LiIn2AsTe2 (I-4m2)

This crystal was built from CuIn2AsTe2 (I-4m2; itself a constructed crystal) by replacing Cu by Li.

Structure relaxed by r2SCAN in our DFT code. Relaxed separately: the hybrid HSE06 (VASP) and PBEsol (GPAW).

Computing times, on virtual CPUs of a shared AMD EPYC server
Method | k-points | One run
r2SCAN (our DFT code) | 6×6×6 | 64 s on 1 CPU
r2SCAN (VASP) | 6×6×6 | not given
PBEsol (GPAW) | 6×6×6 | not given
r2SCAN+D4 (our DFT code) | 6×6×6 | 35 s on 1 CPU
M08-SO (VASP) | 3×3×3 | not given
HSE06 (VASP) | 4×4×4 | not given
One run is the wall time to compute the 6-atom cell from scratch, at fixed geometry with those k-points, plus any analysis of its bands, orbitals and charges, which differs between methods. Semilocal runs correct the energies, forces and stresses of HSE06 (VASP) for a coarse k-mesh, and a single run's time leaves them out.

Spin-orbit coupling is left out of the properties listed below, though the crystal holds Te. The HSE06 k-mesh is coarse, which can put its gap about 0.1 eV off.

Property | Method and value
Band gap (eV) | r2SCAN gives 0.98, HSE06 gives 1.35, PBEsol gives 0.58
Formation energy (eV/atom) | r2SCAN gives −0.644, HSE06 gives −0.628, PBEsol gives −0.442
Volume per atom (Å³) | r2SCAN gives 31.47, HSE06 gives 31.30, PBEsol gives 30.69
Harmonic-mean electron mass (m_e) | r2SCAN gives 0.111
Harmonic-mean hole mass (m_e) | r2SCAN gives 0.28

In r2SCAN the gap is direct; the valence edge is mainly Te p and As p; the conduction edge is mainly In s and Te p. M08-SO typically makes a semiconductor's gap 1.7 eV too wide. The hybrid M08-SO in the program VASP disagrees on the band gap, giving 2.48 eV.

At 0 K, r2SCAN finds no imaginary vibration at the zone centre.

data_LiIn2AsTe2
_symmetry_space_group_name_H-M 'I-4m2'
_symmetry_Int_Tables_number 119
_cell_length_a 4.422
_cell_length_b 4.422
_cell_length_c 19.314
_cell_angle_alpha 90
_cell_angle_beta 90
_cell_angle_gamma 90
loop_
_atom_site_label
_atom_site_fract_x
_atom_site_fract_y
_atom_site_fract_z
Li1 0 0 0
As1 0 0.5 0.25
In1 0 0 0.3269
Te1 0.5 0 0.0838

Li has 4 Te at 2.74 Å; In has 2 As at 2.66 and 2 Te at 2.80 Å.